Relaxed surfaces of HgSc2S4 (Fd-3m)

Miller indices refer to the conventional cell with roughly a = 10.8 Å. A slab's termination, or an adsorbate's site, needn't be the most stable one. Unless it was free, the lattice is the bulk crystal's, which may come from another functional.

A (111) slab (8 Hg, 32 S and 16 Sc atoms), relaxed in r2SCAN+rVV10:
56
Lattice="7.602 0 0 0 13.1671 0 0 0 27.314" pbc="T T F"
Sc 5.702 3.136 7.962
S 1.901 8.055 8.776
S 0.355 10.931 8.893
S 3.446 10.931 8.893
Hg 1.901 5.742 9.042
S 3.916 4.221 9.051
S 7.487 4.221 9.051
S 5.702 7.656 9.101
Hg 5.702 11.408 9.08
S 5.702 1.153 9.151
S 1.901 1.152 9.255
Sc 3.802 8.823 10.336
Sc 7.601 8.823 10.336
Sc 1.901 12.12 10.53
Sc 5.702 5.618 10.552
Sc 0.078 2.088 10.684
Sc 3.723 2.088 10.684
S 1.901 9.845 11.793
S 5.702 3.332 11.867
S 3.916 6.714 11.947
S 7.487 6.714 11.947
S 5.702 9.718 11.927
S 0.154 0.043 12.142
S 3.647 0.043 12.142
S 1.901 3.11 12.145
Hg 1.901 5.552 12.983
Hg 5.702 11.961 13.065
Sc 5.702 7.733 13.558
Sc 1.901 1.045 13.757
Hg 1.901 9.984 14.249
Hg 5.702 3.226 14.331
S 5.702 5.668 15.169
S 3.955 8.735 15.172
S 7.448 8.735 15.172
S 0.115 2.064 15.367
S 3.686 2.064 15.367
S 1.901 5.446 15.447
S 1.901 12.227 15.387
S 5.702 12.1 15.521
Sc 3.879 6.69 16.631
Sc 7.524 6.69 16.631
Sc 1.901 3.16 16.762
Sc 5.702 9.825 16.784
Sc 0.001 13.122 16.978
Sc 3.8 13.122 16.978
S 5.702 7.626 18.059
S 1.901 1.122 18.213
S 1.901 7.625 18.163
Hg 1.901 10.537 18.235
Hg 5.702 3.036 18.272
S 0.115 4.557 18.263
S 3.686 4.557 18.263
S 4.157 11.014 18.421
S 7.247 11.014 18.421
S 5.702 0.723 18.538
Sc 1.901 5.642 19.352

A (111) slab with CO added as an adsorbate (1 C, 8 Hg, 1 O, 32 S and 16 Sc atoms), relaxed in r2SCAN+rVV10 with the first 29 atoms held:
58
Lattice="7.602 0 0 0 13.1671 0 0 0 27.314" pbc="T T F"
Sc 5.702 3.136 6.712
S 1.901 8.055 7.526
S 0.355 10.931 7.643
S 3.446 10.931 7.643
S 3.916 4.221 7.801
S 7.487 4.221 7.801
Hg 1.901 5.742 7.792
Hg 5.702 11.408 7.83
S 5.702 1.153 7.901
S 5.702 7.656 7.851
S 1.901 1.152 8.005
Sc 3.802 8.823 9.086
Sc 7.601 8.823 9.086
Sc 5.702 5.618 9.302
Sc 1.901 12.12 9.28
Sc 0.078 2.088 9.434
Sc 3.723 2.088 9.434
S 1.901 9.845 10.543
S 5.702 3.332 10.617
S 3.916 6.714 10.697
S 7.487 6.714 10.697
S 5.702 9.718 10.677
S 0.154 0.043 10.892
S 3.647 0.043 10.892
S 1.901 3.11 10.895
Hg 1.901 5.552 11.733
Hg 5.702 11.961 11.815
Sc 5.702 7.733 12.308
Sc 1.901 1.045 12.507
Hg 1.913 9.981 12.998
Hg 5.711 3.196 13.08
S 5.754 5.659 13.897
S 3.957 8.714 13.921
S 7.451 8.74 13.925
S 0.12 2.072 14.138
S 3.681 2.054 14.113
S 1.857 12.224 14.135
S 1.917 5.437 14.195
S 5.674 12.096 14.272
Sc 3.929 6.638 15.355
Sc 7.551 6.696 15.379
Sc 1.933 3.169 15.536
Sc 5.693 9.817 15.531
Sc 3.753 13.117 15.707
Sc 7.556 13.123 15.747
S 5.719 7.618 16.809
S 1.97 7.634 16.855
S 1.864 1.115 16.968
S 3.769 4.494 16.973
Hg 1.886 10.53 16.979
Hg 6.025 2.989 17.06
S 0.177 4.638 17.071
S 4.143 11.011 17.168
S 7.233 11.002 17.178
S 5.614 0.722 17.292
Sc 2.082 5.672 18.107
C 3.148 7.274 19.592
O 3.651 8.156 20.075

A (111) slab with CO added as an adsorbate (1 C, 8 Hg, 1 O, 32 S and 16 Sc atoms), relaxed in r2SCAN+rVV10 with the first 29 atoms held:
58
Lattice="7.602 0 0 0 13.1671 0 0 0 27.314" pbc="T T F"
Sc 5.702 3.136 6.712
S 1.901 8.055 7.526
S 0.355 10.931 7.643
S 3.446 10.931 7.643
S 3.916 4.221 7.801
S 7.487 4.221 7.801
Hg 1.901 5.742 7.792
Hg 5.702 11.408 7.83
S 5.702 1.153 7.901
S 5.702 7.656 7.851
S 1.901 1.152 8.005
Sc 3.802 8.823 9.086
Sc 7.601 8.823 9.086
Sc 5.702 5.618 9.302
Sc 1.901 12.12 9.28
Sc 0.078 2.088 9.434
Sc 3.723 2.088 9.434
S 1.901 9.845 10.543
S 5.702 3.332 10.617
S 3.916 6.714 10.697
S 7.487 6.714 10.697
S 5.702 9.718 10.677
S 0.154 0.043 10.892
S 3.647 0.043 10.892
S 1.901 3.11 10.895
Hg 1.901 5.552 11.733
Hg 5.702 11.961 11.815
Sc 5.702 7.733 12.308
Sc 1.901 1.045 12.507
Hg 1.917 9.981 12.997
Hg 5.71 3.221 13.083
S 5.764 5.67 13.909
S 3.957 8.717 13.921
S 7.451 8.749 13.921
S 0.114 2.072 14.136
S 3.681 2.057 14.11
S 1.85 12.225 14.133
S 1.923 5.442 14.197
S 5.67 12.102 14.27
Sc 3.93 6.649 15.363
Sc 7.571 6.719 15.388
Sc 1.93 3.17 15.524
Sc 5.692 9.824 15.531
Sc 3.742 13.118 15.701
Sc 7.552 13.113 15.75
S 5.726 7.628 16.81
S 1.984 7.619 16.894
S 1.855 1.122 16.966
S 3.791 4.477 16.951
Hg 1.891 10.499 16.976
Hg 6.132 2.935 17.067
S 0.177 4.656 17.076
S 4.142 11.019 17.158
S 7.241 10.995 17.174
S 5.597 0.705 17.302
Sc 2.113 5.643 18.112
C 3.995 5.957 19.622
O 4.991 6.025 20.138
